Relaxed structures from a DFT study of these cases:
- Cu in place of one Rh atom 0.5 Å below the Si-terminated MnP-type RhSi(011) surface; axes b < a < c
- Cu in place of one Rh atom 0.8 Å below the Si-terminated MnP-type RhSi(011) surface; axes b < a < c
- Cu in place of one Rh atom 3.3 Å below the Si-terminated MnP-type RhSi(011) surface; axes b < a < c

They can include metastable forms, forms that only their symmetry keeps from distorting, and reference structures, such as a clean host or a free molecule. Many lattices were held, and may come from another functional. Learned potentials proposed many of the starting structures, and made any amorphous part.

A slab (1 Cu, 31 Rh and 32 Si atoms), relaxed in rev-vdW-DF2 with the first 20 atoms held:
64
Lattice="9.0261 0 0 -2.1576 8.7645 0 0 0 23.6" pbc="T T F"
Si 0.008 1.305 5.5
Si 6.682 4.062 5.5
Si 3.442 5.688 5.5
Si 1.09 8.444 5.5
Rh -0.078 3.615 6.226
Rh 4.418 3.594 6.226
Rh -1.174 7.976 6.226
Rh 3.356 7.998 6.226
Rh 2.271 1.739 6.491
Rh 6.801 1.761 6.491
Rh 1.209 6.143 6.491
Rh 5.705 6.121 6.491
Si 4.537 1.292 7.217
Si 2.185 4.05 7.217
Si -1.054 5.675 7.217
Si 5.619 8.432 7.217
Si 1.077 0.468 8.293
Si 7.751 3.225 8.293
Si 4.511 4.85 8.293
Si 2.159 7.607 8.293
Rh 5.502 2.735 9.061
Rh 1.017 2.766 9.058
Rh -0.09 7.119 9.055
Rh 4.454 7.148 9.053
Rh 3.351 0.878 9.286
Rh 7.895 0.922 9.288
Rh 2.301 5.302 9.28
Rh 6.785 5.262 9.278
Si 5.633 0.437 9.997
Si 3.267 3.194 9.999
Si 0.04 4.826 10.007
Si 6.707 7.573 10.005
Si -0.178 2.367 11.113
Si 5.618 3.997 11.107
Si 3.254 6.735 11.102
Si 0.015 8.369 11.112
Rh 6.58 1.896 11.848
Rh 0.989 6.271 11.838
Rh 5.519 6.3 11.834
Rh 2.078 1.919 11.85
Rh 4.438 0.024 12.038
Rh 8.966 0.063 12.047
Rh 7.87 4.426 12.046
Rh 3.379 4.433 12.06
Si 4.348 2.317 12.727
Si 1.113 3.986 12.829
Si -1.242 6.732 12.814
Si 4.552 8.358 12.803
Si 4.401 5.797 13.944
Si 0.982 1.387 13.977
Si 6.858 3.104 13.964
Si 1.242 7.496 13.978
Rh 7.745 0.92 14.631
Rh 3.38 1.127 14.584
Rh 6.722 5.388 14.61
Rh 2.19 5.262 14.656
Cu 4.546 3.604 14.814
Rh 3.453 7.874 14.834
Rh 0.021 3.498 14.866
Rh -1.025 7.907 14.856
Si 5.567 1.406 15.345
Si -0.044 5.814 15.342
Si 2.269 3.038 15.399
Si 5.729 7.414 15.365

A slab (1 Cu, 31 Rh and 32 Si atoms), relaxed in rev-vdW-DF2 with the first 20 atoms held:
64
Lattice="9.0261 0 0 -2.1576 8.7645 0 0 0 23.6" pbc="T T F"
Si 0.008 1.305 5.5
Si 6.682 4.062 5.5
Si 3.442 5.688 5.5
Si 1.09 8.444 5.5
Rh -0.078 3.615 6.226
Rh 4.418 3.594 6.226
Rh -1.174 7.976 6.226
Rh 3.356 7.998 6.226
Rh 2.271 1.739 6.491
Rh 6.801 1.761 6.491
Rh 1.209 6.143 6.491
Rh 5.705 6.121 6.491
Si 4.537 1.292 7.217
Si 2.185 4.05 7.217
Si -1.054 5.675 7.217
Si 5.619 8.432 7.217
Si 1.077 0.468 8.293
Si 7.751 3.225 8.293
Si 4.511 4.85 8.293
Si 2.159 7.607 8.293
Rh -0.091 7.118 9.044
Rh 5.503 2.735 9.066
Rh 1.016 2.767 9.053
Rh 4.452 7.149 9.059
Rh 3.35 0.879 9.276
Rh 7.895 0.921 9.281
Rh 2.304 5.299 9.289
Rh 6.782 5.262 9.276
Si 5.633 0.443 10.003
Si 3.271 3.193 10.008
Si 0.034 4.827 9.991
Si 6.708 7.575 10.006
Si -0.186 2.356 11.101
Si 5.608 3.995 11.116
Si 3.25 6.745 11.113
Si 0.016 8.369 11.1
Rh 2.095 1.918 11.815
Rh 0.985 6.279 11.838
Rh 5.519 6.306 11.821
Rh 6.581 1.905 11.853
Rh 4.438 0.04 12.033
Rh 7.866 4.432 12.035
Rh 8.973 0.062 12.053
Rh 3.356 4.463 12.08
Si 1.097 3.961 12.748
Si 4.347 2.346 12.8
Si -1.243 6.727 12.804
Si 4.547 8.364 12.807
Si 0.98 1.425 13.955
Si 6.866 3.129 13.984
Si 4.444 5.797 13.962
Si 1.248 7.486 13.954
Rh 7.747 0.941 14.598
Rh 3.327 1.023 14.597
Cu 2.208 5.359 14.631
Rh 6.759 5.413 14.626
Rh 4.502 3.568 14.815
Rh -1.033 7.931 14.824
Rh 3.453 7.862 14.849
Rh 0.119 3.606 14.852
Si 5.541 1.453 15.319
Si 2.303 2.99 15.405
Si -0.081 5.867 15.391
Si 5.731 7.445 15.365

A slab (1 Cu, 31 Rh and 32 Si atoms), relaxed in rev-vdW-DF2 with the first 20 atoms held:
64
Lattice="9.0261 0 0 -2.1576 8.7645 0 0 0 23.6" pbc="T T F"
Si 0.008 1.305 5.5
Si 6.682 4.062 5.5
Si 3.442 5.688 5.5
Si 1.09 8.444 5.5
Rh -0.078 3.615 6.226
Rh 4.418 3.594 6.226
Rh -1.174 7.976 6.226
Rh 3.356 7.998 6.226
Rh 2.271 1.739 6.491
Rh 6.801 1.761 6.491
Rh 1.209 6.143 6.491
Rh 5.705 6.121 6.491
Si 4.537 1.292 7.217
Si 2.185 4.05 7.217
Si -1.054 5.675 7.217
Si 5.619 8.432 7.217
Si 1.077 0.468 8.293
Si 7.751 3.225 8.293
Si 4.511 4.85 8.293
Si 2.159 7.607 8.293
Rh -0.084 7.111 9.049
Rh 5.504 2.737 9.063
Rh 1.021 2.763 9.063
Rh 4.445 7.155 9.07
Rh 3.35 0.88 9.275
Rh 7.898 0.917 9.287
Rh 2.303 5.301 9.282
Rh 6.786 5.258 9.293
Si 5.63 0.454 9.997
Si 3.271 3.185 10.014
Si 0.046 4.821 10.015
Si 6.713 7.569 10.008
Si -0.165 2.345 11.122
Si 5.628 3.977 11.12
Si 3.293 6.702 11.109
Si 0.012 8.36 11.086
Rh 6.55 1.824 11.847
Rh 2.142 1.881 11.853
Rh 1.042 6.328 11.85
Rh 5.537 6.291 11.88
Rh 8.983 0.056 12.042
Rh 3.38 4.442 12.048
Cu 4.41 0.04 12.092
Rh 7.897 4.405 12.056
Si 4.372 2.382 12.84
Si 1.133 3.963 12.832
Si -1.203 6.729 12.83
Si 4.604 8.343 12.851
Si 1.016 1.344 13.993
Si 6.874 3.058 14.005
Si 4.443 5.72 14.019
Si 1.268 7.421 14.035
Rh 7.784 0.868 14.638
Rh 3.378 0.978 14.552
Rh 2.19 5.248 14.638
Rh 6.795 5.374 14.607
Rh 0.067 3.443 14.869
Rh 4.61 3.482 14.901
Rh 3.492 7.827 14.865
Rh -0.984 7.866 14.879
Si 5.586 1.38 15.369
Si 2.342 2.98 15.357
Si -0.015 5.755 15.394
Si 5.777 7.377 15.371
